Relaxed crystal structures

Eu2P2O7 (C2/m), relaxed in r2SCAN+rVV10:
{"group": "C2/m", "cell": {"a": 7.093, "b": 9.593, "c": 4.746, "beta": 99.66}, "sites": [["Eu", "4g", 0, 0.3047, 0], ["P", "4i", 0.2108, 0, 0.42], ["O", "2c", 0, 0, 0.5], ["O", "4i", 0.3485, 0, 0.7013], ["O", "8j", 0.2261, 0.1324, 0.2479]]}

C6P2O5 (P321), relaxed in r2SCAN+rVV10:
{"group": "P321", "cell": {"a": 4.302, "c": 10.235}, "sites": [["C", "3e", 0.3332, 0, 0], ["C", "3e", 0.6668, 0, 0], ["P", "2d", "1/3", "2/3", 0.5723], ["O", "2d", "1/3", "2/3", 0.7126], ["O", "3f", 0.351, 0, 0.5]]}

C8P2O5 (R32), relaxed in r2SCAN+rVV10:
{"group": "R32", "cell": {"a": 4.875, "c": 30.182}, "sites": [["C", "6c", 0, 0, 0.3333], ["C", "18f", 0.1666, 0.3332, 0], ["P", "6c", 0, 0, 0.1445], ["O", "6c", 0, 0, 0.0969], ["O", "9e", 0.4286, 0, 0.5]]}

NaC4PO3 (Aem2), relaxed in r2SCAN+rVV10:
{"group": "Aem2", "cell": {"a": 10.157, "b": 4.889, "c": 8.596}, "sites": [["C", "4a", 0, 0, 0.0363], ["C", "4a", 0, 0, 0.8699], ["C", "4c", -0.0001, 0.25, 0.1199], ["C", "4c", -0.0003, 0.25, 0.7862], ["O", "4b", 0.5, 0, -0.0096], ["P", "4c", 0.59, 0.25, 0.048], ["O", "4c", 0.6058, 0.25, 0.2176], ["O", "4c", 0.7109, 0.25, 0.9483], ["Na", "4c", 0.2783, 0.25, 0.9196]]}

Sn2C8(P2O7) (P-3), relaxed in r2SCAN+rVV10:
{"group": "P-3", "cell": {"a": 4.919, "c": 13.881}, "sites": [["C", "2d", "1/3", "2/3", -0.001], ["C", "6g", 0.1667, 0.3334, -0.0003], ["O", "1b", 0, 0, 0.5], ["P", "2c", 0, 0, 0.6128], ["O", "6g", 0.3028, 0.015, 0.6448], ["Sn", "2d", "1/3", "2/3", 0.2679]]}

Sn2C8(P2O7) (P1), relaxed in r2SCAN+rVV10:
{"group": "P1", "cell": {"a": 4.915, "b": 4.916, "c": 13.3, "alpha": 83.22, "beta": 95.38, "gamma": 120.13}, "sites": [["C", "1a", 0.3333, 0.6667, 0], ["C", "1a", 0.6667, 0.3333, -0.0001], ["C", "1a", 0.1667, 0.3333, 0.0001], ["C", "1a", 0.6667, 0.8334, -0.0002], ["C", "1a", 0.1668, 0.8334, 0], ["C", "1a", 0.8333, 0.6667, 0], ["C", "1a", 0.3333, 0.1668, -0.0002], ["C", "1a", 0.8333, 0.1668, -0.0001], ["O", "1a", 0.3415, 0.2517, 0.5011], ["P", "1a", 0.212, 0.2308, 0.6086], ["P", "1a", 0.1818, 0.16, 0.3916], ["O", "1a", 0.4727, 0.2535, 0.6853], ["O", "1a", 1.1411, 0.4983, 0.6064], ["O", "1a", 0.9157, 0.9121, 0.629], ["O", "1a", 0.8459, 1.0951, 0.3934], ["O", "1a", 0.1878, 0.8666, 0.3681], ["O", "1a", 0.3898, 0.4349, 0.3174], ["Sn", "1a", 0.9449, 0.5658, 0.7284], ["Sn", "1a", 0.5193, 0.9086, 0.2716]]}

Sn2C8(P2O7) (R-3), relaxed in r2SCAN+rVV10:
{"group": "R-3", "cell": {"a": 4.92, "c": 41.318}, "sites": [["C", "6c", 0, 0, 0.3333], ["C", "18f", 0.1666, 0.3333, 0], ["O", "3b", 0, 0, 0.5], ["P", "6c", 0, 0, 0.5379], ["O", "18f", 0.6972, 0.9851, 0.5486], ["Sn", "6c", 0, 0, 0.0887]]}

Si2C8PO4(PO4) (P3), relaxed in r2SCAN+rVV10:
{"group": "P3", "cell": {"a": 4.889, "c": 13.417}, "sites": [["C", "1a", 0, 0, 0.0018], ["C", "1b", "1/3", "2/3", 0], ["C", "3d", 0.8333, 0.6665, 0.0015], ["C", "3d", 0.4999, -0.0001, 0.001], ["P", "1b", "1/3", "2/3", 0.2548], ["O", "3d", 0.6524, 0.9199, 0.3141], ["Si", "1a", 0, 0, 0.3505], ["O", "1a", 0, 0, 0.4708], ["Si", "1a", 0, 0, 0.5889], ["O", "3d", 0.3471, 0.0835, 0.6281], ["P", "1c", "2/3", "1/3", 0.6791], ["O", "1c", "2/3", "1/3", 0.7868]]}

C6P2O5 (C2), relaxed in r2SCAN+rVV10:
{"group": "C2", "cell": {"a": 7.485, "b": 4.263, "c": 9.789, "beta": 91.88}, "sites": [["C", "2a", 0, 0, 0], ["C", "2a", 0, 0.3336, 0], ["C", "4c", 0.1666, 0.5001, 0], ["C", "4c", 0.1666, 0.8335, 0], ["P", "4c", 0.1651, 0.0311, 0.5696], ["O", "2b", 0, 0.8482, 0.5], ["O", "4c", 0.1546, 0.1766, 0.7015], ["O", "4c", 0.1914, 0.2663, 0.4435]]}

C6P2O5 (C2), relaxed in r2SCAN:
{"group": "C2", "cell": {"a": 7.49, "b": 4.27, "c": 10.327, "beta": 91.73}, "sites": [["C", "2a", 0, 0, 0], ["C", "2a", 0, 0.3335, 0], ["C", "4c", 0.1666, 0.5, 0], ["C", "4c", 0.1666, 0.8334, 0], ["P", "4c", 0.1647, 0.0407, 0.5666], ["O", "2b", 0, 0.8595, 0.5], ["O", "4c", 0.1542, 0.1793, 0.6929], ["O", "4c", 0.1907, 0.279, 0.4483]]}

C3PO2 (P1), relaxed in r2SCAN+rVV10:
{"group": "P1", "cell": {"a": 4.265, "b": 4.293, "c": 8.737, "alpha": 89.2, "beta": 88.5, "gamma": 119.65}, "sites": [["C", "1a", 0.4983, 0.99, 0], ["C", "1a", 0.8321, 0.9902, -0.0002], ["C", "1a", 0.1644, 0.3228, 0], ["C", "1a", 0.1648, 0.6564, 0], ["C", "1a", 0.8317, 0.6565, -0.0003], ["C", "1a", 0.4986, 0.3231, -0.0001], ["O", "1a", 0.3743, -0.0037, 0.4528], ["O", "1a", -0.0179, 0.3722, 0.5114], ["O", "1a", 0.6069, 0.6138, 0.3843], ["P", "1a", 0.3868, 0.6623, 0.5265], ["P", "1a", 0.7328, 0.3185, 0.3598], ["O", "1a", 0.5328, 0.6791, 0.6753]]}

C3PO2 (P1), relaxed in r2SCAN:
{"group": "P1", "cell": {"a": 4.271, "b": 4.297, "c": 9.126, "alpha": 89.22, "beta": 88.68, "gamma": 119.67}, "sites": [["C", "1a", 0.4983, 0.99, 0], ["C", "1a", 0.8319, 0.9901, -0.0001], ["C", "1a", 0.1646, 0.3231, 0], ["C", "1a", 0.1649, 0.6565, 0], ["C", "1a", 0.8316, 0.6566, -0.0002], ["C", "1a", 0.4985, 0.3232, 0], ["O", "1a", 0.3823, 0.9965, 0.4534], ["O", "1a", 0.991, 0.3721, 0.5078], ["O", "1a", 0.6152, 0.6146, 0.3892], ["P", "1a", 0.394, 0.6631, 0.5247], ["P", "1a", 0.7378, 0.3184, 0.3643], ["O", "1a", 0.5358, 0.6798, 0.6681]]}
